Relaxed structures from a DFT study of a regular Ga-O bond near the interface of amorphous HfO2 on amorphous InGa3Zn2O8

They can include metastable forms and reference structures, such as a clean host or a free molecule. Learned potentials proposed many of the starting structures, and made any amorphous part.

A reaction's end (Ga30H2Hf40In10O161Zn20), relaxed in r2SCAN:
263
Lattice="11 0 0 0 11 0 0 0 25.96" pbc="T T T"
Ga 0.849 4.893 0.182
O 0.607 1.361 0.375
Ga 1.799 9.359 0.551
O 4.264 0.014 0.654
O 4.494 5.777 0.698
O 0.63 7.964 0.752
O 3.458 8.493 0.912
Zn 4.713 1.915 0.996
O 10.226 5.842 0.955
In 9.682 2.511 1.113
O 7.647 10.013 1.338
Zn 7.245 0.909 1.73
O 1.796 5.536 1.677
O 7.167 5.911 1.655
Zn 7.068 8.006 1.795
In 9.739 9.896 1.846
O 0.968 10.362 1.912
Zn 5.714 4.605 2.021
Ga 1.334 1.323 2.135
O 6.168 2.644 2.139
Ga 4.488 9.809 2.107
O 3.094 2.049 2.174
Ga 0.445 6.781 2.284
O 9.069 7.856 2.284
O 0.491 3.052 2.425
In 3.433 6.827 2.425
O 9.306 0.917 2.471
Ga 8.842 5.599 2.519
O 8.776 3.726 2.606
Zn 2.553 3.873 2.624
O 5.244 8.117 2.857
O 5.71 0.101 2.991
O 1.626 7.881 3.171
O 4.227 4.919 3.265
O 3.282 10.206 3.447
O 10.499 5.803 3.573
Zn 3.985 1.05 3.728
Zn 7.409 2.882 3.699
Ga 1.442 9.704 3.716
O 1.121 0.781 4.049
Ga 0.115 4.091 3.979
O 10.249 9.716 4.012
O 8.01 6.172 4.181
In 9.029 7.995 4.449
In 10.021 0.892 4.521
O 1.88 4.36 4.466
Ga 6.679 10.659 4.466
O 3.528 6.969 4.729
Ga 5.461 7.852 4.735
O 7.077 8.907 4.701
O 7.923 1.028 4.879
Ga 3.494 5.096 4.996
O 10.248 2.983 5.155
O 6.474 3.659 5.159
O 3.628 2.024 5.292
Ga 7.226 5.268 5.538
O 1.613 9.358 5.567
O 5.832 6.415 5.821
O 5.809 0.241 5.979
In 1.83 1.301 6.01
Ga 2.753 8.044 6.012
Zn 4.902 3.033 6.295
O 4.536 8.69 6.335
O 9.737 7.908 6.396
O 10.794 0.323 6.538
Zn 10.988 9.333 6.602
Ga 7.39 1.136 6.731
O 3.679 4.645 6.77
O 0.02 5.19 6.89
Ga 10.327 3.461 7.013
O 8.306 5.148 7.039
Ga 4.661 10.383 7.098
O 2.96 0.054 7.372
O 8.958 2.167 7.438
O 1.012 2.683 7.367
Zn 1.859 5.204 7.43
Ga 9.697 6.386 7.396
Zn 5.374 7.129 7.527
O 2.102 7.251 7.522
O 6.244 2.353 7.561
O 8.211 10.7 7.743
Ga 9.84 0.565 8.148
O 7.103 7.613 8.323
In 7.685 3.687 8.537
O 0.318 9.753 8.614
O 5.671 10.376 8.622
Ga 7.33 9.376 8.786
Ga 2.105 10.32 8.837
Zn 1.74 2.575 9.045
O 3.781 2.848 9.116
O 9.701 4.016 9.127
Zn 5.5 1.564 9.186
O 4.439 6.641 9.158
O 10.017 6.917 9.172
Ga 2.652 7.314 9.335
Ga 4.183 4.676 9.372
O 6.074 4.72 9.42
O 2.267 5.372 9.519
O 3.336 9.121 9.473
Ga 10.61 8.588 9.932
O 1.933 0.708 9.993
O 9.92 0.938 9.984
O 7.141 2.344 10.121
O 8.86 9.276 10.098
In 6.522 6.678 10.169
Ga 9.805 5.433 10.267
Ga 4.75 9.859 10.545
O 1.226 7.795 10.554
O 6.406 8.907 10.562
O 4.842 0.68 10.733
Ga 8.373 1.29 10.928
O 1.398 3.069 10.858
Zn 0.467 0.335 11.134
O 8.146 5.529 11.113
In 3.365 2.036 11.158
O 3.785 4.274 11.35
Ga 1.918 4.866 11.39
Zn 7.298 3.767 11.64
O 10.979 5.137 11.668
Ga 7.875 9.367 11.661
O 10.971 9.568 11.854
O 5.582 6.558 12.017
O 7.599 0.133 12.169
In 10.681 3.017 12.206
O 8.694 2.5 12.28
O 4.358 9.296 12.279
Ga 1.103 8.056 12.445
Ga 4.895 5.016 12.588
H 8.235 5.747 12.667
O 2.126 6.369 12.733
O 0.356 1.16 12.945
O 3.231 1.189 13.012
O 6.074 3.721 13.148
Zn 5.737 8.183 13.088
O 7.688 8.402 13.132
O 1.612 3.772 13.304
O 10.641 7.337 13.387
Zn 10.381 10.408 13.495
Zn 3.447 10.295 13.551
O 8.187 5.723 13.688
Hf 0.344 5.485 13.902
H 7.249 5.774 13.931
O 2.1 8.679 14.005
O 10.163 3.89 14.081
Hf 7.303 0.934 14.169
Hf 1.928 2.034 14.218
O 4.222 5.3 14.287
Zn 8.997 7.618 14.383
Hf 3.192 7.018 14.637
O 8.84 10.83 14.65
O 4.987 7.952 14.875
O 5.643 1.889 15.04
O 0.225 10.489 15.195
O 6.174 10.516 15.22
O 8.432 2.229 15.324
Hf 5.198 3.819 15.278
O 1.716 5.76 15.337
O 3.002 10.925 15.357
O 3.195 2.948 15.575
Hf 8.813 4.302 15.568
O 10.101 5.929 15.624
O 6.878 5.006 15.693
O 0.741 1.892 15.87
O 8.076 7.995 16.035
Hf 9.949 0.912 16.075
Hf 1.544 9.448 16.174
Hf 4.681 0.584 16.36
Hf 6.217 8.751 16.369
O 2.758 7.731 16.552
O 0.007 8.098 16.806
O 0.064 4.039 17.027
Hf 0.649 6.152 17.049
Hf 1.882 3.003 17.254
O 5.229 3.973 17.264
O 4.735 9.77 17.436
O 9.915 10.443 17.526
O 8.47 4.343 17.561
O 5.499 7.2 17.568
O 6.046 1.161 17.747
Hf 9.113 8.507 17.762
O 3.515 1.734 17.887
O 9.562 1.877 17.865
Hf 6.769 5.551 17.857
O 2.108 10.137 17.903
O 2.204 4.888 18.021
O 7.34 9.584 18.018
Hf 3.672 8.088 18.413
O 8.195 6.838 18.642
O 1.06 1.786 18.696
Hf 10.056 3.675 18.806
Hf 5.276 2.778 18.915
O 10.748 5.793 18.869
O 1.698 7.571 19.033
Hf 10.176 0.495 19.24
Hf 6.583 0.016 19.375
Hf 2.698 0.477 19.385
O 6.123 4.692 19.534
O 3.87 6.443 19.649
O 10.102 8.421 19.564
O 6.991 2.094 19.875
Hf 1.796 5.664 19.917
O 4.68 0.952 20.049
O 3.49 9.453 20.007
O 8.812 4.535 20.146
O 0.818 10.743 20.2
O 8.482 10.829 20.165
O 0.727 3.958 20.293
Hf 9.436 6.48 20.405
O 9.866 2.133 20.467
O 4.13 3.45 20.458
Hf 0.881 8.752 20.549
O 6.226 9.811 21.023
O 2.361 1.612 21.167
Hf 4.736 5.331 21.201
Hf 7.655 3.323 21.319
O 0.38 6.781 21.28
O 8.086 7.7 21.325
Hf 0.567 2.377 21.523
O 2.663 5.626 21.744
Hf 4.41 9.07 21.861
Hf 8.184 9.637 21.865
O 6.619 4.917 22.035
O 5.32 7.209 21.998
O 10.311 9.481 21.974
Hf 4.199 2.035 22.052
O 2.308 8.454 22.085
O 9.109 5.64 22.387
O 6.216 2.182 22.514
O 4.208 10.982 22.527
O 4.223 4.005 22.92
Hf 7.255 6.688 22.928
O 8.687 2.843 22.986
O 0.46 3.531 23.135
Hf 1.637 6.792 23.079
O 0.433 0.978 23.229
O 7.276 8.71 23.526
O 8.717 10.785 23.529
Hf 10.712 10.193 23.789
Hf 9.626 4.437 23.911
O 3.157 1.736 24.042
O 0.329 8.224 23.967
O 4.279 8.943 24.008
Hf 7.083 2.225 24.419
O 3.109 6.398 24.392
O 0.31 5.82 24.511
O 5.804 6 24.453
Hf 3.906 10.876 24.562
O 6.056 0.323 24.669
Hf 1.246 2.221 24.671
O 8.543 6.484 24.662
Hf 4.126 4.519 24.808
O 1.89 10.297 24.943
O 8.032 3.914 25.134
Hf 7.503 10.011 25.173
O 5.401 3.031 25.414
Hf 10.191 7.394 25.412
Hf 4.656 7.488 25.353
O 10.664 3.525 25.54
O 2.319 3.858 25.485
O 9.625 9.437 25.553
Zn 7.2 5.51 25.776
O 8.181 1.275 25.887
O 6.314 8.409 25.949

A reaction's end (Ga30H2Hf40In10O161Zn20), relaxed in r2SCAN:
263
Lattice="11 0 0 0 11 0 0 0 25.96" pbc="T T T"
Ga 0.805 4.862 0.21
O 0.568 1.34 0.391
Ga 1.779 9.337 0.56
O 4.476 5.754 0.7
O 4.246 10.995 0.671
O 0.59 7.959 0.759
O 3.438 8.47 0.918
Zn 4.703 1.898 0.997
O 10.197 5.818 0.98
In 9.655 2.489 1.122
O 7.623 9.995 1.337
Zn 7.222 0.887 1.725
O 1.779 5.531 1.678
O 7.157 5.892 1.669
Zn 7.062 7.992 1.792
In 9.729 9.892 1.834
O 0.965 10.35 1.918
Zn 5.714 4.581 2.027
Ga 1.33 1.315 2.13
O 6.169 2.626 2.138
Ga 4.487 9.789 2.111
O 3.087 2.039 2.161
Ga 0.439 6.781 2.29
O 9.065 7.856 2.27
O 0.492 3.056 2.411
In 3.429 6.811 2.423
O 9.29 0.9 2.476
Ga 8.839 5.586 2.525
O 8.79 3.714 2.63
Zn 2.552 3.863 2.612
O 5.253 8.108 2.844
O 5.711 0.092 3
O 4.225 4.898 3.248
O 1.629 7.872 3.174
O 3.288 10.189 3.457
O 10.498 5.807 3.585
Zn 3.99 1.037 3.711
Zn 7.41 2.87 3.693
Ga 1.445 9.697 3.72
O 1.138 0.786 4.036
Ga 0.125 4.097 3.962
O 10.261 9.716 4.006
O 8.018 6.181 4.184
In 9.038 8.001 4.44
In 10.041 0.887 4.511
O 1.889 4.356 4.463
Ga 6.696 10.68 4.475
O 3.567 6.956 4.705
Ga 5.486 7.856 4.715
O 7.091 8.925 4.691
O 7.948 1.048 4.886
Ga 3.514 5.078 4.978
O 6.494 3.69 5.133
O 3.657 2.065 5.241
O 10.333 2.966 5.167
Ga 7.247 5.285 5.554
O 1.625 9.333 5.567
O 5.866 6.448 5.835
O 5.833 0.286 5.982
In 1.849 1.391 5.973
Ga 2.782 8.03 5.978
Zn 4.945 3.039 6.26
O 4.557 8.714 6.307
O 9.745 7.922 6.382
O 10.86 0.345 6.51
Zn 0.008 9.331 6.605
Ga 7.421 1.175 6.737
O 3.727 4.619 6.737
O 0.049 5.218 6.873
Ga 10.398 3.485 7.01
O 8.281 5.197 7.09
Ga 4.67 10.406 7.073
O 2.983 0.127 7.315
O 9.023 2.213 7.424
O 1.1 2.75 7.41
Zn 1.916 5.159 7.403
Ga 9.723 6.409 7.395
O 6.285 2.423 7.549
O 2.193 7.186 7.478
Zn 5.435 7.227 7.513
O 8.262 10.749 7.738
Ga 9.913 0.595 8.1
O 7.126 7.714 8.353
In 7.76 3.655 8.572
O 0.363 9.752 8.601
O 5.695 10.443 8.595
Ga 2.128 10.356 8.764
Ga 7.388 9.474 8.851
Zn 1.871 2.592 9.081
O 9.751 4.123 9.107
O 10.121 7.005 9.136
Zn 5.575 1.481 9.17
O 3.94 2.902 9.21
O 4.573 6.604 9.174
O 3.404 9.117 9.246
Ga 2.699 7.321 9.281
Ga 4.323 4.705 9.506
O 2.377 5.386 9.497
O 6.291 4.693 9.821
O 10.168 0.992 9.875
O 2.089 0.732 9.965
O 7.251 2.087 9.998
Ga 10.645 8.67 10.003
Ga 9.988 5.52 10.223
In 6.557 6.836 10.198
O 8.836 9.317 10.182
O 1.317 7.77 10.536
Ga 4.664 9.886 10.493
O 6.366 9.011 10.598
O 4.91 0.671 10.791
Ga 8.659 1.352 10.872
O 1.59 3.146 10.916
Zn 0.62 0.351 11.106
O 8.352 5.896 11.127
In 3.496 2.085 11.218
O 3.896 4.447 11.433
Ga 2.032 4.995 11.357
Zn 7.232 3.807 11.491
O 0.136 5.246 11.637
O 8.889 2.929 11.742
Ga 7.78 9.506 11.815
O 0.129 9.577 11.8
H 8.539 6.509 11.878
O 3.778 9.214 12.016
In 10.816 3.118 12.2
O 5.755 6.815 12.163
O 8.557 0.18 12.323
Ga 1.275 8.109 12.433
Ga 5 5.256 12.654
O 2.235 6.38 12.799
O 0.375 1.208 12.874
O 8.207 7.933 12.863
O 3.256 1.196 13.034
H 7.349 7.48 12.982
O 6.17 3.904 13.064
Zn 5.28 8.518 13.067
O 6.434 10.071 13.052
O 10.793 7.416 13.449
Zn 10.254 10.542 13.352
O 1.539 3.745 13.483
Zn 3.317 10.304 13.502
O 9.949 4.13 13.902
Hf 0.358 5.542 13.907
O 2.143 8.649 14.116
Hf 1.888 1.957 14.243
Hf 7.162 0.47 14.291
O 4.309 5.303 14.381
Zn 9.27 7.692 14.66
Hf 3.207 6.989 14.766
O 5.726 1.899 14.891
O 4.956 8.01 14.903
O 0.231 10.508 15.033
O 8.718 10.502 14.974
Hf 5.534 3.88 15.142
O 8.577 2.099 15.234
O 1.699 5.731 15.415
O 3.009 10.884 15.369
O 3.266 2.7 15.61
O 7.184 4.934 15.579
O 10.062 5.954 15.613
O 5.918 10.532 15.587
Hf 9.033 4.074 15.727
O 0.677 1.877 15.876
Hf 9.911 0.782 16.101
O 7.976 7.93 16.062
Hf 1.498 9.467 16.142
Hf 4.518 0.95 16.261
Hf 6.144 8.729 16.538
O 2.742 7.77 16.623
O 10.962 8.078 16.72
O 10.926 4.021 16.975
O 5.377 3.895 17.147
Hf 0.596 6.148 17.089
Hf 1.813 2.977 17.249
O 5.422 7.072 17.532
O 10.039 10.352 17.569
O 5.896 1.162 17.726
O 8.421 4.23 17.684
Hf 6.796 5.503 17.845
Hf 9.101 8.467 17.77
O 2.107 10.201 17.849
O 9.496 1.794 17.883
O 3.43 1.819 17.959
O 2.107 4.835 18.046
O 4.887 9.63 18.025
O 7.422 9.59 17.993
Hf 3.618 8.046 18.492
O 8.176 6.803 18.649
O 0.981 1.869 18.712
Hf 5.23 2.791 18.91
Hf 10.019 3.605 18.877
O 10.684 5.724 18.883
O 1.6 7.515 19.008
Hf 10.001 0.414 19.292
Hf 6.345 10.88 19.288
Hf 2.592 0.481 19.395
O 6.043 4.711 19.499
O 10.078 8.386 19.565
O 3.787 6.421 19.704
O 6.872 2.055 19.872
Hf 1.719 5.625 19.961
O 4.56 0.912 20.061
O 3.156 9.411 20.123
O 8.783 4.494 20.216
O 0.707 10.755 20.183
O 8.301 10.778 20.15
O 0.641 3.94 20.375
Hf 9.398 6.46 20.435
O 9.771 2.087 20.497
O 4.088 3.432 20.473
Hf 0.895 8.752 20.558
O 6.079 9.729 21.008
O 2.281 1.601 21.201
Hf 4.683 5.302 21.235
Hf 7.59 3.248 21.316
O 0.345 6.769 21.278
O 8.005 7.669 21.308
Hf 0.481 2.323 21.56
O 2.597 5.589 21.78
Hf 8.066 9.606 21.845
Hf 4.293 9.035 21.904
O 10.222 9.474 21.945
O 6.587 4.884 22.018
O 5.238 7.175 22.031
Hf 4.14 2.003 22.051
O 2.209 8.427 22.191
O 9.085 5.667 22.427
O 6.161 2.145 22.532
O 4.14 10.957 22.546
O 4.183 3.979 22.933
Hf 7.203 6.659 22.937
O 8.64 2.821 22.993
Hf 1.56 6.745 23.114
O 0.408 3.498 23.16
O 0.367 0.944 23.255
O 7.202 8.677 23.524
O 8.633 10.754 23.513
Hf 10.619 10.153 23.766
Hf 9.578 4.415 23.923
O 0.223 8.187 23.965
O 4.236 8.928 24.027
O 3.112 1.72 24.058
Hf 7.045 2.201 24.427
O 3.056 6.374 24.415
O 0.252 5.794 24.547
O 5.759 5.966 24.452
Hf 3.86 10.864 24.583
O 6.014 0.306 24.684
Hf 1.2 2.194 24.685
O 8.479 6.479 24.691
Hf 4.078 4.492 24.821
O 1.864 10.274 24.956
O 7.985 3.898 25.138
Hf 7.45 9.98 25.173
O 5.363 3.012 25.423
Hf 10.127 7.374 25.442
Hf 4.619 7.46 25.353
O 2.272 3.83 25.504
O 10.617 3.503 25.551
O 9.569 9.425 25.551
Zn 7.147 5.488 25.789
O 8.155 1.26 25.889
O 6.277 8.382 25.957

A reaction's end (Ga30H2Hf40In10O161Zn20), relaxed in r2SCAN:
263
Lattice="11 0 0 0 11 0 0 0 25.96" pbc="T T T"
O 6.24 8.414 0.009
Ga 0.862 4.835 0.175
O 0.631 1.334 0.387
Ga 1.794 9.369 0.548
O 4.498 5.737 0.746
O 4.268 10.995 0.662
O 0.458 8.116 0.849
O 10.269 5.835 0.932
O 3.421 8.458 0.91
Zn 4.776 1.889 0.984
In 9.746 2.447 1.092
O 7.705 9.966 1.291
Zn 7.292 0.856 1.684
O 1.819 5.524 1.658
O 7.168 5.859 1.694
Zn 7.069 7.975 1.76
In 9.794 9.806 1.796
O 1.063 10.386 1.946
Ga 1.414 1.306 2.127
O 6.223 2.63 2.133
Zn 5.695 4.578 2.066
Ga 4.492 9.778 2.084
O 3.165 2.04 2.177
Ga 0.5 6.788 2.255
O 9.004 7.78 2.326
O 0.595 3.053 2.37
O 9.343 0.859 2.452
Ga 8.883 5.63 2.518
In 3.458 6.77 2.464
O 8.906 3.739 2.553
Zn 2.623 3.852 2.694
O 5.223 8.086 2.845
O 5.772 0.068 2.953
O 1.705 7.865 3.147
O 4.228 4.904 3.377
O 10.58 5.821 3.549
O 3.357 10.172 3.493
Zn 7.548 2.881 3.613
Zn 4.062 1.024 3.703
Ga 1.511 9.674 3.722
Ga 0.144 4.088 3.867
O 10.298 9.651 3.962
O 1.173 0.782 4.058
O 8.164 6.067 4.279
Ga 6.746 10.675 4.441
In 10.082 0.806 4.479
In 9.046 7.969 4.473
O 1.877 4.278 4.562
Ga 5.44 7.909 4.697
O 7.091 8.911 4.685
O 8.015 1.004 4.906
O 3.453 6.906 4.864
O 10.229 2.981 5.017
O 6.6 3.575 5.092
O 3.679 2.016 5.248
Ga 3.445 5.059 5.159
Ga 7.195 5.213 5.535
O 1.601 9.335 5.579
O 5.878 6.463 5.705
O 5.852 0.285 5.932
In 1.889 1.315 5.995
Ga 2.736 8.037 6.101
Zn 5.049 2.942 6.168
O 4.55 8.721 6.311
O 9.71 7.941 6.444
O 10.805 0.364 6.533
Ga 7.445 1.155 6.73
Zn 10.996 9.354 6.66
Ga 10.414 3.43 6.783
O 4.06 4.565 6.841
Ga 4.711 10.422 7.056
O 1.028 2.695 7.31
O 7.921 5.226 7.256
O 10.513 5.181 7.266
O 3.007 0.063 7.36
Zn 5.607 7.257 7.394
O 9.068 2.349 7.558
O 6.303 2.354 7.556
Ga 9.106 6.644 7.595
O 2.004 7.451 7.682
O 8.301 10.803 7.75
Ga 9.923 0.663 8.189
Zn 0.923 5.884 8.244
O 7.368 7.683 8.21
O 0.364 9.869 8.638
O 5.754 10.443 8.553
In 7.662 3.651 8.661
Ga 4.176 4.694 8.791
Ga 7.412 9.471 8.8
O 4.51 6.701 8.882
Ga 2.173 10.386 8.865
Zn 1.746 2.694 9.013
Zn 5.461 1.537 9.137
O 3.752 2.88 9.097
O 10.189 6.941 9.184
Ga 2.803 7.424 9.421
O 3.426 9.21 9.528
O 5.99 4.678 9.556
O 2.337 5.492 9.582
O 1.942 0.806 9.967
O 9.933 1.068 10.027
Ga 10.69 8.739 9.994
O 7.148 2.106 10.082
In 6.321 6.704 10.125
O 8.916 9.419 10.079
O 8.823 4.218 10.414
O 6.389 8.893 10.443
Ga 9.578 5.89 10.635
O 1.302 7.868 10.576
Ga 4.813 9.915 10.646
O 4.824 0.729 10.738
O 1.172 3.177 10.774
Ga 8.318 1.009 10.971
O 8.178 6.963 11.105
Zn 0.5 0.479 11.159
In 3.335 2.062 11.158
O 3.641 4.115 11.55
Ga 1.884 4.846 11.457
Zn 7.22 3.486 11.566
Ga 7.911 8.955 11.631
O 10.929 5.297 11.721
O 0.056 9.634 11.818
O 5.235 6.692 11.901
In 10.328 3.129 12.03
O 7.619 10.804 12.154
O 4.417 9.375 12.344
O 8.442 2.163 12.472
Ga 4.792 5.081 12.524
H 8.066 6.317 12.482
Ga 1.129 8.065 12.482
O 2.115 6.381 12.769
O 0.147 1.314 12.883
O 2.957 1.077 12.955
O 6.226 4.065 13.051
Zn 5.676 8.16 13.172
O 1.512 3.869 13.273
O 8.32 5.797 13.306
O 7.566 8.443 13.323
O 10.613 7.445 13.43
H 7.544 5.252 13.539
Zn 10.398 10.387 13.462
Zn 3.413 10.27 13.617
Hf 0.222 5.531 13.888
O 10.06 3.884 14.018
O 2.125 8.642 14.038
Hf 7.434 0.795 14.088
Hf 1.732 2.122 14.082
O 4.256 5.258 14.326
Zn 8.855 7.465 14.447
Hf 3.177 6.952 14.675
O 8.918 10.661 14.697
O 5.766 1.965 14.752
O 4.935 7.936 14.947
O 0.415 10.565 15.091
Hf 5.487 3.902 15.154
O 1.652 5.708 15.333
O 6.142 10.569 15.266
O 8.521 2.075 15.351
O 3.263 2.626 15.497
O 3.223 10.637 15.507
O 7.188 4.882 15.645
O 10.045 5.894 15.636
O 0.686 1.957 15.812
Hf 9.078 4.049 15.824
Hf 10.008 0.791 16.079
Hf 4.654 0.878 16.147
O 7.971 7.849 16.12
Hf 1.566 9.397 16.175
Hf 6.182 8.805 16.414
O 2.756 7.662 16.591
O 0.01 8.036 16.756
O 10.973 4.002 17.017
O 5.314 3.955 17.145
Hf 0.648 6.116 17.063
Hf 1.904 2.935 17.191
O 10.062 10.336 17.498
O 6.006 1.185 17.625
O 5.504 7.155 17.569
Hf 9.138 8.428 17.732
O 8.455 4.227 17.759
Hf 6.831 5.548 17.832
O 4.907 9.725 17.828
O 3.521 1.762 17.872
O 9.597 1.793 17.863
O 7.469 9.61 17.921
O 2.122 10.057 17.919
O 2.175 4.799 18.001
Hf 3.7 8.049 18.431
O 1.099 1.78 18.642
O 8.237 6.788 18.681
Hf 5.284 2.774 18.849
Hf 10.096 3.597 18.902
O 10.76 5.711 18.901
O 1.687 7.486 19.008
Hf 10.088 0.376 19.245
Hf 6.437 10.899 19.212
Hf 2.693 0.444 19.333
O 6.144 4.678 19.492
O 10.136 8.387 19.544
O 3.864 6.391 19.651
O 6.944 2.045 19.813
Hf 1.8 5.595 19.919
O 4.652 0.905 19.992
O 3.307 9.389 20.084
O 8.374 10.768 20.103
O 0.781 10.746 20.194
O 0.757 3.876 20.34
O 8.91 4.486 20.305
O 9.884 2.038 20.445
O 4.166 3.412 20.439
Hf 9.462 6.471 20.452
Hf 0.962 8.732 20.506
O 6.141 9.71 20.905
O 2.388 1.534 21.155
Hf 4.745 5.298 21.195
Hf 7.596 3.261 21.268
O 0.408 6.753 21.27
O 8.052 7.658 21.321
Hf 0.585 2.24 21.505
O 2.672 5.584 21.748
Hf 8.098 9.605 21.796
Hf 4.384 9.026 21.87
O 10.256 9.431 21.93
Hf 4.215 1.987 22.018
O 6.639 4.895 22.019
O 5.282 7.158 22.014
O 2.284 8.422 22.135
O 6.224 2.133 22.506
O 9.134 5.73 22.526
O 4.265 10.943 22.532
O 8.706 2.775 22.903
O 4.238 3.956 22.909
Hf 7.226 6.676 22.965
O 0.507 3.434 23.107
Hf 1.632 6.751 23.073
O 0.424 0.913 23.226
O 7.117 8.729 23.45
O 8.659 10.741 23.472
Hf 10.655 10.133 23.728
Hf 9.698 4.311 23.811
O 3.182 1.697 24.018
O 0.35 8.198 23.976
O 4.241 8.902 24.02
Hf 7.108 2.213 24.398
O 3.087 6.338 24.415
O 0.297 5.774 24.496
O 5.776 5.96 24.477
Hf 3.932 10.843 24.561
O 6.08 0.316 24.707
Hf 1.28 2.145 24.662
Hf 4.137 4.472 24.79
O 8.4 6.741 24.776
O 8.037 3.976 24.986
O 1.916 10.312 24.953
Hf 7.487 9.933 25.122
O 5.433 3.009 25.405
Hf 10.182 7.346 25.381
Hf 4.609 7.445 25.367
O 10.674 3.481 25.506
O 2.327 3.802 25.474
O 9.599 9.426 25.483
Zn 7.223 5.5 25.794
O 8.222 1.332 25.881
